Relaxed structures: F-43m BeTe(110) on Fd-3m La2Hf2O7(110)

4 cells of BeTe(110) on 1 of La2Hf2O7(110), with [1-10] along [1-10]; the film is strained by −4.9% and −4.9% in the plane and +3.1% along its normal. The learned potential PET-MAD placed the film on the substrate, for up to three pairs of terminations. DFT then relaxed up to 6 Å on each side of the interface, with the rest of the substrate held and the rest of the film rigid, and the same atoms of each slab alone.

The strained slab of F-43m BeTe(110) alone (40 Be and 40 Te atoms), relaxed in r2SCAN+rVV10:
80
Lattice="7.5917 0 0 0 10.7363 0 0 0 32" pbc="T T F"
Te 0.022 0.931 6.529
Te 3.818 0.931 6.529
Te 0.022 6.299 6.53
Te 3.818 6.299 6.529
Be 1.92 2.075 7.221
Be 5.716 2.075 7.221
Be 1.92 7.443 7.222
Be 5.716 7.443 7.222
Be 0.022 5.193 8.723
Be 3.817 5.193 8.723
Be 0.022 10.561 8.723
Be 3.817 10.561 8.723
Te 1.919 3.769 8.847
Te 5.715 3.769 8.847
Te 1.919 9.137 8.847
Te 5.715 9.137 8.847
Te 0.022 1.072 10.838
Te 3.818 1.072 10.838
Te 0.022 6.44 10.838
Te 3.817 6.44 10.838
Be 1.92 2.485 10.89
Be 5.715 2.485 10.89
Be 1.92 7.853 10.891
Be 5.715 7.853 10.891
Te 1.92 3.772 12.914
Te 5.715 3.772 12.914
Be 0.022 5.182 12.915
Be 3.817 5.182 12.915
Te 1.92 9.14 12.914
Te 5.715 9.14 12.914
Be 0.022 10.55 12.915
Be 3.817 10.55 12.915
Te 0.022 1.088 14.971
Te 3.818 1.088 14.971
Be 1.92 2.497 14.972
Be 5.715 2.497 14.972
Te 0.022 6.456 14.971
Te 3.818 6.456 14.971
Be 1.92 7.865 14.972
Be 5.715 7.865 14.972
Te 1.92 3.772 17.029
Te 5.715 3.772 17.029
Be 0.022 5.182 17.03
Be 3.817 5.182 17.03
Te 1.92 9.14 17.029
Te 5.715 9.14 17.029
Be 0.022 10.55 17.03
Be 3.817 10.55 17.03
Te 0.022 1.088 19.086
Te 3.818 1.088 19.086
Be 1.92 2.497 19.087
Be 5.715 2.497 19.087
Te 0.022 6.456 19.086
Te 3.818 6.456 19.086
Be 1.92 7.865 19.087
Be 5.715 7.865 19.087
Be 0.023 5.165 21.104
Be 3.818 5.165 21.104
Be 0.023 10.533 21.104
Be 3.818 10.533 21.104
Te 1.921 3.756 21.151
Te 5.717 3.756 21.151
Te 1.921 9.124 21.151
Te 5.717 9.124 21.151
Te 0.025 1.075 23.144
Te 3.821 1.075 23.144
Te 0.025 6.444 23.144
Te 3.821 6.444 23.144
Be 1.923 2.508 23.275
Be 5.718 2.508 23.275
Be 1.923 7.876 23.275
Be 5.718 7.876 23.275
Be 0.021 4.729 24.753
Be 3.816 4.729 24.753
Be 0.021 10.097 24.753
Be 3.816 10.097 24.753
Te 1.919 3.607 25.46
Te 5.715 3.607 25.46
Te 1.919 8.975 25.46
Te 5.715 8.975 25.46
